Relaxed structures: ZrB2 on CdSe(000-1)

The contact is strained to fit the semiconductor's face, in one or more orientations, and the learned potential PET-MAD chose the terminations. DFT then relaxed each cell, with the semiconductor's middle held.

A periodic cell with two interfaces (B104Cd48Se58Zr65), relaxed in r2SCAN:
275
Lattice="8.6923 7.5277 0 -10.8653 3.7639 0 -0.0161 -1.7442 42.2217" pbc="T T T"
Cd -2.173 1.255 1.332
Cd -8.692 5.019 1.332
Cd -4.346 5.018 1.332
Cd 0 5.019 1.332
Cd 4.346 5.019 1.332
Cd -2.173 8.782 1.332
Cd 2.173 8.782 1.332
Se 0 0 2.212
Se -6.519 3.764 2.212
Se -2.173 3.764 2.212
Se 2.173 3.764 2.212
Se -4.346 7.528 2.212
Se 0 7.528 2.212
Se 4.346 7.528 2.212
Cd 0 0 4.877
Cd -6.519 3.764 4.877
Cd -2.173 3.764 4.877
Cd 2.173 3.764 4.877
Cd -4.346 7.528 4.877
Cd 0 7.528 4.877
Cd 4.346 7.528 4.877
Se -2.173 1.255 5.757
Se -8.692 5.019 5.757
Se -4.346 5.018 5.757
Se 0 5.019 5.757
Se 4.346 5.019 5.757
Se -2.173 8.782 5.757
Se 2.173 8.782 5.757
Cd -2.362 1.274 8.374
Cd -4.434 4.915 8.442
Cd 0.125 4.984 8.443
Cd 4.463 5.16 8.374
Cd 2.244 8.598 8.374
Cd -2.212 8.896 8.443
Cd -8.693 5.009 8.453
Se -0.124 0.172 9.271
Se -6.616 3.558 9.271
Se -2.147 3.816 9.285
Se 2.392 3.77 9.269
Se -4.308 7.467 9.286
Se -0.064 7.514 9.289
Se 4.346 7.519 9.404
Cd -0.862 1.065 11.744
Cd -7.018 2.466 11.744
Cd 3.536 3.96 11.743
Cd -2.417 4.412 11.837
Cd -0.451 6.973 11.84
Cd -3.651 7.396 11.837
Se -3.988 1.92 12.364
Se 0.577 4.117 12.386
Se -5.401 4.947 12.388
Se -8.69 5.006 12.403
Se 5.848 6.227 12.365
Se 2.493 6.852 12.363
Se -1.687 9.716 12.389
Zr -2.655 0.735 14.342
Zr 4.144 5.683 14.34
Zr 2.858 8.606 14.339
Zr 0.516 0.44 14.381
Zr 2.308 3.079 14.382
Zr -0.861 3.337 14.394
Zr -4 3.676 14.387
Zr -7.168 3.972 14.383
Zr 0.98 5.969 14.385
Zr -2.175 6.262 14.387
Zr -5.362 6.588 14.394
Zr -0.294 8.857 14.397
Zr -3.498 9.14 14.386
B 2.173 1.242 16.094
B -1.007 1.512 16.097
B -4.173 1.818 16.085
B -7.337 2.118 16.097
B 0.66 2.295 16.079
B -2.518 2.577 16.07
B -5.675 2.892 16.069
B -8.846 3.171 16.076
B 3.996 3.861 16.096
B 0.818 4.132 16.096
B -2.349 4.426 16.1
B 5.673 4.639 16.071
B -5.512 4.735 16.096
B 2.496 4.915 16.069
B -0.679 5.19 16.078
B -3.85 5.504 16.078
B -7.026 5.792 16.076
B 5.843 6.45 16.084
B 2.674 6.75 16.085
B -0.498 7.025 16.1
B 7.524 7.216 16.07
B -3.674 7.329 16.098
B 4.346 7.517 16.05
B 1.19 7.806 16.072
B -1.993 8.092 16.08
B -1.827 9.915 16.097
Zr 4.175 5.687 17.85
Zr 2.846 8.578 17.849
Zr 0.503 0.466 17.853
Zr -2.677 0.755 17.851
Zr 2.335 3.078 17.855
Zr -0.844 3.36 17.852
Zr -4.013 3.656 17.852
Zr -7.185 3.949 17.855
Zr 1.003 5.972 17.853
Zr -2.174 6.262 17.851
Zr -5.351 6.56 17.852
Zr -0.326 8.864 17.854
Zr -3.51 9.156 17.856
B -1.17 -0.302 19.62
B 2.171 1.243 19.623
B -1.004 1.53 19.627
B -4.179 1.82 19.623
B -7.354 2.112 19.626
B 0.667 2.303 19.623
B -2.508 2.593 19.62
B -5.684 2.884 19.619
B -8.858 3.172 19.622
B 4.009 3.85 19.626
B 0.834 4.138 19.625
B -2.341 4.427 19.625
B 5.682 4.623 19.621
B -5.516 4.719 19.624
B 2.507 4.911 19.62
B -0.67 5.2 19.619
B -3.846 5.491 19.618
B -7.022 5.782 19.621
B 5.849 6.453 19.624
B 2.674 6.745 19.625
B -0.501 7.034 19.625
B -3.679 7.325 19.625
B 4.345 7.516 19.621
B 1.171 7.806 19.62
B -2.005 8.095 19.619
B -1.838 9.926 19.624
Zr 0.501 0.47 21.395
Zr -2.676 0.761 21.393
Zr 2.34 3.076 21.394
Zr -0.837 3.365 21.392
Zr -4.012 3.656 21.392
Zr -7.188 3.944 21.396
Zr 4.18 5.683 21.394
Zr 1.001 5.973 21.395
Zr -2.174 6.261 21.397
Zr -5.349 6.549 21.394
Zr 2.842 8.578 21.396
Zr -0.336 8.867 21.397
Zr -3.51 9.156 21.397
B -1.168 -0.304 23.164
B 2.172 1.242 23.165
B -1.001 1.532 23.169
B -4.178 1.817 23.164
B -7.357 2.111 23.166
B 0.669 2.306 23.166
B -2.506 2.592 23.163
B -5.686 2.882 23.162
B -8.862 3.174 23.168
B 4.011 3.848 23.163
B 0.836 4.14 23.16
B -2.342 4.429 23.166
B 5.685 4.62 23.167
B -5.519 4.715 23.169
B 2.507 4.912 23.163
B -0.67 5.204 23.164
B -3.848 5.489 23.167
B -7.022 5.779 23.162
B 5.854 6.452 23.165
B 2.675 6.744 23.162
B -0.505 7.037 23.167
B -3.681 7.325 23.165
B 4.348 7.515 23.163
B 1.167 7.808 23.161
B -2.009 8.097 23.166
B -1.84 9.93 23.169
Zr 0.504 0.473 24.944
Zr -2.668 0.758 24.933
Zr -5.85 1.047 24.93
Zr 2.344 3.079 24.933
Zr -0.834 3.369 24.926
Zr -4.015 3.652 24.926
Zr -7.194 3.942 24.939
Zr 7.356 5.392 24.949
Zr 4.183 5.68 24.931
Zr 0.999 5.979 24.929
Zr -2.18 6.264 24.934
Zr -5.353 6.547 24.937
Zr -0.342 8.872 24.944
B -1.147 -0.296 26.719
B 2.174 1.248 26.71
B -0.981 1.542 26.702
B -4.169 1.793 26.683
B -7.364 2.102 26.704
B 0.677 2.32 26.708
B -2.495 2.589 26.683
B -5.689 2.859 26.691
B -8.863 3.173 26.734
B 4.013 3.855 26.71
B 0.844 4.166 26.676
B -2.351 4.427 26.682
B 5.666 4.613 26.713
B -5.525 4.698 26.706
B 2.516 4.928 26.687
B -0.677 5.229 26.688
B -3.866 5.473 26.696
B -7.024 5.77 26.703
B 5.849 6.443 26.715
B 2.684 6.739 26.691
B -0.516 7.052 26.704
B -3.701 7.315 26.705
B 4.359 7.496 26.691
B 1.156 7.817 26.699
B -2.014 8.102 26.728
B -1.829 9.937 26.732
Zr -2.656 0.766 28.396
Zr -5.834 1.024 28.378
Zr 2.351 3.117 28.381
Zr -0.83 3.395 28.358
Zr -4.015 3.628 28.369
Zr -7.202 3.922 28.408
Zr 7.336 5.392 28.42
Zr 1.005 5.987 28.379
Zr -2.216 6.23 28.408
Zr -5.344 6.532 28.439
Zr 0.518 0.514 28.494
Zr 4.172 5.692 28.465
Zr -0.331 8.852 28.494
Se -4.279 0.255 30.395
Se 2.482 1.459 30.388
Se -1.23 1.925 30.413
Se -7.121 2.101 30.374
Se 5.776 4.549 30.409
Se 2.265 4.862 30.394
Se -3.898 5.16 30.416
Se -0.592 6.688 30.393
Se -1.976 9.942 30.392
Cd 4.315 5.768 32.555
Cd 0.013 5.862 32.93
Cd -6.55 1.984 33.013
Cd -2.136 1.965 33.005
Cd 2.174 2.035 33.013
Cd -4.384 5.785 33.032
Cd -2.221 9.578 33.045
Se -2.272 -0.534 33.792
Se -4.34 3.229 33.778
Se 0.007 3.342 33.781
Se 4.335 3.328 33.781
Se 2.228 6.999 33.778
Se -2.207 7.056 33.821
Se -8.711 3.279 33.851
Cd -2.189 -0.49 36.465
Cd -8.708 3.274 36.465
Cd -4.362 3.274 36.465
Cd -0.016 3.274 36.465
Cd 4.33 3.274 36.465
Cd -2.189 7.038 36.465
Cd 2.157 7.038 36.465
Se -6.535 2.02 37.345
Se -2.189 2.02 37.345
Se 2.157 2.02 37.345
Se -4.362 5.783 37.345
Se -0.016 5.783 37.345
Se 4.33 5.783 37.345
Se -2.189 9.547 37.345
Cd -6.535 2.02 40.01
Cd -2.189 2.02 40.01
Cd 2.157 2.02 40.01
Cd -4.362 5.783 40.01
Cd -0.016 5.783 40.01
Cd 4.33 5.783 40.01
Cd -2.189 9.547 40.01
Se -2.189 -0.49 40.889
Se -8.708 3.274 40.889
Se -4.362 3.274 40.889
Se -0.016 3.274 40.889
Se 4.33 3.274 40.889
Se -2.189 7.038 40.889
Se 2.157 7.038 40.889

A periodic cell with two interfaces (B104Cd50Se56Zr65), relaxed in r2SCAN:
275
Lattice="8.6923 7.5277 0 -10.8653 3.7639 0 -0.4325 1.1925 42.3344" pbc="T T T"
Cd -2.173 1.255 1.332
Cd -8.692 5.019 1.332
Cd -4.346 5.018 1.332
Cd 0 5.019 1.332
Cd 4.346 5.019 1.332
Cd -2.173 8.782 1.332
Cd 2.173 8.782 1.332
Se -6.519 3.764 2.212
Se -2.173 3.764 2.212
Se 2.173 3.764 2.212
Se -4.346 7.528 2.212
Se 0 7.528 2.212
Se 4.346 7.528 2.212
Se -2.173 11.292 2.212
Cd -6.519 3.764 4.877
Cd -2.173 3.764 4.877
Cd 2.173 3.764 4.877
Cd -4.346 7.528 4.877
Cd 0 7.528 4.877
Cd 4.346 7.528 4.877
Cd -2.173 11.292 4.877
Se -2.173 1.255 5.757
Se -8.692 5.019 5.757
Se -4.346 5.019 5.757
Se 0 5.019 5.757
Se 4.346 5.019 5.757
Se -2.173 8.782 5.757
Se 2.173 8.782 5.757
Cd -2.173 1.249 8.342
Cd -8.643 4.974 8.38
Cd 4.285 4.988 8.38
Cd -4.337 5.077 8.381
Cd -0.028 4.951 8.477
Cd -2.215 8.832 8.477
Cd 2.24 8.786 8.478
Se -0.001 7.523 9.248
Se -2.256 3.71 9.284
Se 2.176 3.669 9.312
Se -6.445 3.809 9.311
Se 4.428 7.474 9.281
Se -4.427 7.563 9.312
Se -2.174 11.381 9.283
Cd -0.413 0.86 11.829
Cd -2.723 2.967 11.829
Cd 5.3 7.438 11.827
Cd 2.487 2.845 11.858
Cd -5.89 4.486 11.859
Cd -0.006 7.526 11.88
Cd -5.29 7.703 11.858
Se -8.58 3.317 12.38
Se -0.116 4.239 12.395
Se 2.815 5.767 12.379
Se -2.931 5.96 12.38
Se 2.903 9.069 12.388
Se -2.78 9.262 12.393
Zr -2.177 1.245 14.384
Zr 0.653 2.685 14.412
Zr -4.835 2.977 14.415
Zr 3.547 4.13 14.4
Zr -2.003 4.431 14.414
Zr -7.533 4.761 14.405
Zr 0.847 5.872 14.381
Zr -4.71 6.14 14.404
Zr 3.674 7.33 14.415
Zr -1.858 7.611 14.379
Zr 1.005 9.082 14.379
Zr -4.514 9.372 14.413
Zr -1.675 10.803 14.419
B -0.339 1.145 16.116
B -1.168 2.784 16.103
B -3.003 2.889 16.117
B -6.686 3.083 16.095
B 1.672 4.237 16.095
B -0.163 4.333 16.112
B -3.845 4.532 16.104
B -5.688 4.625 16.121
B -9.361 4.815 16.103
B 4.507 5.685 16.101
B 2.673 5.778 16.111
B -1.002 5.976 16.088
B -2.848 6.076 16.111
B -6.522 6.266 16.104
B -8.358 6.365 16.118
B 7.346 7.133 16.104
B 5.509 7.237 16.115
B 1.833 7.425 16.089
B -0.001 7.52 16.099
B -3.683 7.712 16.096
B -5.517 7.808 16.118
B 4.68 8.877 16.105
B 2.84 8.974 16.112
B -0.839 9.158 16.088
B -2.681 9.255 16.113
B 0.17 10.707 16.111
Zr -2.175 1.248 17.876
Zr 0.668 2.694 17.876
Zr -4.849 2.987 17.875
Zr 3.508 4.143 17.876
Zr -2.006 4.432 17.873
Zr -7.526 4.722 17.878
Zr 0.833 5.879 17.867
Zr -4.683 6.168 17.876
Zr 3.674 7.327 17.873
Zr -1.841 7.615 17.867
Zr 1 9.066 17.867
Zr -4.516 9.353 17.876
Zr -1.672 10.801 17.873
B -0.336 1.15 19.643
B -1.173 2.79 19.642
B -3.01 2.889 19.643
B -6.689 3.08 19.643
B 1.669 4.239 19.645
B -0.168 4.337 19.641
B -3.846 4.528 19.645
B -5.685 4.625 19.645
B -9.364 4.817 19.642
B 4.511 5.686 19.643
B 2.671 5.784 19.645
B -1.005 5.978 19.641
B -2.843 6.074 19.643
B -6.522 6.265 19.641
B -8.359 6.363 19.645
B 7.353 7.134 19.642
B 5.513 7.23 19.644
B 1.836 7.423 19.641
B -0.003 7.521 19.645
B -3.68 7.714 19.643
B -5.517 7.811 19.646
B 4.678 8.87 19.642
B 2.84 8.968 19.644
B -0.838 9.159 19.642
B -2.676 9.257 19.644
B 0.166 10.703 19.643
Zr 0.666 2.695 21.415
Zr -4.85 2.985 21.416
Zr 3.507 4.142 21.414
Zr -2.008 4.433 21.418
Zr -7.523 4.721 21.418
Zr 0.835 5.879 21.415
Zr -4.683 6.167 21.416
Zr 3.674 7.33 21.414
Zr -1.84 7.615 21.417
Zr 6.517 8.777 21.417
Zr 0.999 9.064 21.416
Zr -4.516 9.352 21.417
Zr -1.673 10.802 21.414
B -0.336 1.15 23.186
B -1.175 2.792 23.184
B -3.013 2.889 23.183
B -6.689 3.081 23.187
B 1.669 4.243 23.19
B -0.171 4.339 23.184
B -3.847 4.527 23.191
B -5.685 4.625 23.189
B -9.363 4.818 23.182
B 4.512 5.686 23.183
B 2.67 5.784 23.187
B -1.006 5.977 23.186
B -2.842 6.072 23.19
B -6.52 6.267 23.187
B -8.359 6.364 23.182
B 5.513 7.228 23.184
B 1.836 7.424 23.188
B -0.003 7.523 23.191
B -3.679 7.712 23.187
B -5.517 7.809 23.186
B 4.676 8.871 23.19
B 2.84 8.969 23.192
B -0.836 9.158 23.189
B -2.675 9.254 23.182
B 0.167 10.705 23.187
B -3.513 10.895 23.182
Zr 0.662 2.695 24.943
Zr 6.517 8.773 24.945
Zr -4.514 9.346 24.949
Zr -1.673 10.802 24.945
Zr -4.849 2.982 24.964
Zr 3.506 4.145 24.952
Zr -2.013 4.434 24.959
Zr -7.521 4.722 24.952
Zr 0.833 5.881 24.962
Zr -4.68 6.165 24.96
Zr 3.674 7.332 24.958
Zr -1.838 7.614 24.966
Zr 0.998 9.067 24.965
B -0.336 1.148 26.702
B -1.175 2.771 26.705
B -3.006 2.867 26.721
B -6.69 3.09 26.728
B 1.66 4.247 26.709
B -0.175 4.336 26.718
B -3.848 4.527 26.747
B -5.688 4.636 26.732
B -9.379 4.82 26.7
B 4.509 5.686 26.718
B 2.667 5.79 26.728
B -1.009 5.98 26.739
B -2.845 6.065 26.747
B -6.519 6.267 26.729
B -8.371 6.374 26.696
B 5.521 7.234 26.718
B 1.839 7.425 26.735
B -3.672 7.699 26.739
B -5.514 7.795 26.719
B 4.688 8.867 26.726
B 2.849 8.972 26.737
B -0.833 9.17 26.732
B -2.662 9.263 26.717
B 0.155 10.716 26.73
B -3.502 10.898 26.705
B -0.005 7.529 26.751
Zr -4.527 9.335 28.335
Zr 0.666 2.699 28.405
Zr -4.834 2.981 28.444
Zr 3.496 4.141 28.417
Zr -2.01 4.423 28.383
Zr -7.531 4.744 28.378
Zr 0.867 5.869 28.46
Zr -4.683 6.165 28.53
Zr 3.679 7.367 28.46
Zr -1.836 7.65 28.473
Zr 6.551 8.737 28.461
Zr 0.997 9.058 28.454
Zr -1.702 10.82 28.455
Se 1.691 4.104 30.397
Se 1.877 7.416 30.44
Se -5.619 8.023 30.429
Se 4.846 9.014 30.44
Se -0.26 1.394 30.481
Se -6.021 4.397 30.466
Se -2.488 5.92 30.472
Se -0.749 9.335 30.48
Cd -3.468 10.106 30.933
Cd 1.745 4.956 32.935
Cd 3.906 8.734 32.928
Cd -6.907 4.846 32.992
Cd -2.567 5.005 33.015
Cd -5.033 8.551 33.108
Cd -0.44 8.687 33.075
Cd -0.391 1.319 33.225
Se -2.751 9.956 33.759
Se -2.621 2.515 33.907
Se -4.778 6.114 33.948
Se -8.995 6.198 33.91
Se -0.387 6.197 33.901
Se 3.838 6.259 33.895
Se 1.745 9.904 33.907
Cd -2.606 2.447 36.578
Cd -9.125 6.211 36.578
Cd -4.779 6.211 36.578
Cd -0.433 6.211 36.578
Cd 3.914 6.211 36.578
Cd -2.606 9.975 36.578
Cd 1.741 9.975 36.578
Se -0.433 1.193 37.458
Se -6.952 4.956 37.458
Se -2.606 4.956 37.458
Se 1.741 4.956 37.458
Se -4.779 8.72 37.458
Se -0.433 8.72 37.458
Se 3.914 8.72 37.458
Cd -0.433 1.193 40.122
Cd -6.952 4.956 40.122
Cd -2.606 4.956 40.122
Cd 1.741 4.956 40.122
Cd -4.779 8.72 40.122
Cd -0.433 8.72 40.122
Cd 3.914 8.72 40.122
Se -2.606 2.447 41.002
Se -9.125 6.211 41.002
Se -4.779 6.211 41.002
Se -0.433 6.211 41.002
Se 3.914 6.211 41.002
Se -2.606 9.975 41.002
Se 1.741 9.975 41.002
